Relaxed structures from a DFT study of anatase TiO2 with 1 Ca for Ti and 2 F for O in 8 formula units; lowest arrangement found, stress-free

They can include metastable forms, forms that only their symmetry keeps from distorting, and reference structures, such as a clean host or a free molecule. Many lattices were held, and may come from another functional. Learned potentials proposed many of the starting structures, and made any amorphous part.

A crystal, started in the anatase structure (CaTi7O14F2), loosely relaxed in PBEsol with the lattice free:
{"group": "Cmm2", "cell": {"a": 7.513, "b": 7.716, "c": 10.058}, "sites": [["Ca", "2a", 0, 0, 0.4968], ["F", "2a", 0, 0, 0.7371], ["F", "2b", 0, 0.5, 0.212], ["O", "2a", 0, 0, 0.2719], ["O", "2b", 0, 0.5, 0.7349], ["O", "4c", 0.25, 0.25, 0.1981], ["O", "4c", 0.25, 0.25, 0.8034], ["O", "4d", 0.201, 0.5, 0.4212], ["O", "4d", 0.2345, 0, 0.0377], ["O", "4e", 0, 0.2615, 0.9638], ["O", "4e", 0, 0.2643, 0.5775], ["Ti", "2b", 0, 0.5, 0.5232], ["Ti", "4c", 0.25, 0.25, 0.0042], ["Ti", "4d", 0.2405, 0, 0.2324], ["Ti", "4e", 0, 0.2643, 0.7641]]}

A crystal, started in the anatase structure (1 Ca, 2 F, 14 O and 7 Ti atoms), loosely relaxed in PBEsol with the lattice free:
24
Lattice="3.8164 3.789 -0.0219 3.8073 -3.7799 0.019 0.0033 0.0492 -10.0775" pbc="T T T"
Ti 3.766 0.093 -10.073
O 3.622 -1.836 -9.663
O 3.824 1.948 -9.69
O 3.744 0.085 -8.09
O 7.532 0.055 -8.101
Ti 3.691 -1.829 -7.797
Ti 3.59 1.963 -7.664
O 5.585 -1.791 -7.344
O 1.898 -1.752 -7.181
O 3.805 1.853 -5.757
F 3.642 -2.182 -5.646
Ti 5.537 1.88 -5.259
Ca 5.633 -1.905 -4.951
O 1.86 -0.386 -4.237
O 5.588 0.33 -4.226
O 5.628 -1.907 -2.693
Ti 5.635 -0.08 -2.352
Ti 1.83 0.059 -2.327
F 5.668 1.885 -2.143
O 3.736 0.005 -1.965
O 7.546 -0.025 -1.98
O 5.638 -0.111 -0.357
O 1.824 0.12 -0.361
Ti 7.56 -0.031 -0.004

A crystal, started in the anatase structure (CaTi7O14F2), relaxed in PBEsol with the lattice free:
{"group": "P-42m", "cell": {"a": 5.349, "c": 10.305}, "sites": [["Ca", "1d", 0.5, 0.5, 0], ["F", "2g", 0, 0, 0.2789], ["O", "2h", 0.5, 0.5, 0.2289], ["O", "4m", 0, 0.5, 0.3069], ["O", "4n", 0.2109, 0.2109, 0.0862], ["O", "4n", 0.2542, 0.2542, 0.4623], ["Ti", "1a", 0, 0, 0], ["Ti", "2f", 0, 0.5, 0.5], ["Ti", "4n", 0.2623, 0.2623, 0.2704]]}

A crystal, started in the anatase structure (CaTi7O14F2), relaxed in r2SCAN+rVV10 with the lattice free:
{"group": "P-42m", "cell": {"a": 5.349, "c": 10.314}, "sites": [["Ca", "1d", 0.5, 0.5, 0], ["F", "2g", 0, 0, 0.2799], ["O", "2h", 0.5, 0.5, 0.2294], ["O", "4m", 0, 0.5, 0.3069], ["O", "4n", 0.2107, 0.2107, 0.0865], ["O", "4n", 0.2543, 0.2543, 0.4625], ["Ti", "1a", 0, 0, 0], ["Ti", "2f", 0, 0.5, 0.5], ["Ti", "4n", 0.2623, 0.2623, 0.2704]]}

A crystal, started in the anatase structure (CaTi7O14F2), relaxed in LDA with the lattice free:
{"group": "P-42m", "cell": {"a": 5.305, "c": 10.201}, "sites": [["Ca", "1d", 0.5, 0.5, 0], ["F", "2g", 0, 0, 0.2774], ["O", "2h", 0.5, 0.5, 0.2285], ["O", "4m", 0, 0.5, 0.3064], ["O", "4n", 0.2122, 0.2122, 0.0854], ["O", "4n", 0.2537, 0.2537, 0.4626], ["Ti", "1a", 0, 0, 0], ["Ti", "2f", 0, 0.5, 0.5], ["Ti", "4n", 0.2621, 0.2621, 0.2699]]}
